Relaxed crystal structures

Sr2CrO3Br (P4/nmm), relaxed in r2SCAN+U+rVV10:
{"group": "P4/nmm", "origin": 2, "cell": {"a": 3.935, "c": 14.841}, "sites": [["Sr", "2c", 0.25, 0.25, 0.0901], ["Sr", "2c", 0.25, 0.25, 0.3222], ["Cr", "2c", 0.25, 0.25, 0.8001], ["O", "2c", 0.25, 0.25, 0.9267], ["O", "4f", 0.75, 0.25, 0.2157], ["Br", "2c", 0.25, 0.25, 0.5867]]}

Ba3Cr2O8 (C2), relaxed in r2SCAN+U+rVV10:
{"group": "C2", "cell": {"a": 9.881, "b": 5.715, "c": 7.823, "beta": 114.76}, "sites": [["Ba", "2a", 0, 0, 0], ["Ba", "4c", 0.2055, 0.9797, 0.6172], ["Cr", "4c", 0.0932, 0.4795, 0.7795], ["O", "4c", 0.0124, 0.7243, 0.2997], ["O", "4c", 0.0174, 0.24, 0.308], ["O", "4c", 0.1711, 0.4485, 0.0151], ["O", "4c", 0.2267, 0.4858, 0.6956]]}

CrThO4 (I41/amd), relaxed in r2SCAN+U+rVV10:
{"group": "I4_1/amd", "origin": 2, "cell": {"a": 7.254, "c": 6.554}, "sites": [["Th", "4a", 0, 0.75, 0.125], ["Cr", "4b", 0, 0.25, 0.375], ["O", "16h", 0, 0.4308, 0.1945]]}

Sr2CrO4 (I4/mmm), relaxed in r2SCAN+U+rVV10:
{"group": "I4/mmm", "cell": {"a": 3.823, "c": 12.371}, "sites": [["Sr", "4e", 0, 0, 0.3571], ["Cr", "2a", 0, 0, 0], ["O", "4c", 0, 0.5, 0], ["O", "4e", 0, 0, 0.1557]]}

Sr2CrRuO6 (R-3), relaxed in r2SCAN+U+rVV10:
{"group": "R-3", "cell": {"a": 5.495, "c": 13.379}, "sites": [["Sr", "6c", 0, 0, 0.2499], ["Cr", "3a", 0, 0, 0], ["Ru", "3b", 0, 0, 0.5], ["O", "18f", 0.5296, -0.0009, 0.2499]]}

SrCrTeO6 (C2), relaxed in r2SCAN+U+rVV10:
{"group": "C2", "cell": {"a": 5.173, "b": 8.74, "c": 5.348, "beta": 91.2}, "sites": [["Sr", "2a", 0, 0, 0], ["Cr", "2b", 0, 0.3266, 0.5], ["Te", "2b", 0, 0.6689, 0.5], ["O", "4c", 0.1192, 0.5012, 0.7002], ["O", "4c", 0.1908, 0.8114, 0.7029], ["O", "4c", 0.1916, 0.1969, 0.703]]}

CaCrTeO6 (C2), relaxed in r2SCAN+U+rVV10:
{"group": "C2", "cell": {"a": 5.136, "b": 8.687, "c": 4.995, "beta": 91.06}, "sites": [["Ca", "2a", 0, 0, 0], ["Cr", "2b", 0, 0.3274, 0.5], ["Te", "2b", 0, 0.67, 0.5], ["O", "4c", 0.1302, 0.5025, 0.71], ["O", "4c", 0.1862, 0.8164, 0.715], ["O", "4c", 0.1858, 0.1932, 0.7145]]}

Sr2CrMoO6 (I4/m), relaxed in r2SCAN+U+rVV10:
{"group": "I4/m", "cell": {"a": 5.573, "c": 7.7}, "sites": [["Sr", "4d", 0, 0.5, 0.25], ["Cr", "2a", 0, 0, 0], ["Mo", "2b", 0, 0, 0.5], ["O", "4e", 0, 0, 0.2537], ["O", "8h", 0.2725, 0.224, 0]]}

SrCrTeO6 (C2/c), relaxed in r2SCAN+U+rVV10:
{"group": "C2/c", "cell": {"a": 5.174, "b": 8.738, "c": 10.697, "beta": 91.22}, "sites": [["Sr", "4a", 0, 0, 0], ["Cr", "4e", 0, 0.3256, 0.25], ["Te", "4e", 0, 0.6679, 0.25], ["O", "8f", 0.1192, 0.5001, 0.3501], ["O", "8f", 0.191, 0.8103, 0.3513], ["O", "8f", 0.1917, 0.1958, 0.3516]]}

SrCrTeO6 (P-421m), relaxed in r2SCAN+U+rVV10:
{"group": "P-42_1m", "cell": {"a": 5.397, "c": 9.004}, "sites": [["Sr", "2a", 0, 0, 0], ["Cr", "2c", 0, 0.5, 0.3239], ["Te", "2c", 0, 0.5, 0.7176], ["O", "4e", 0.1946, 0.6946, 0.2259], ["O", "4e", 0.3336, 0.8336, 0.5677], ["O", "4e", 0.1774, 0.6774, 0.8558]]}
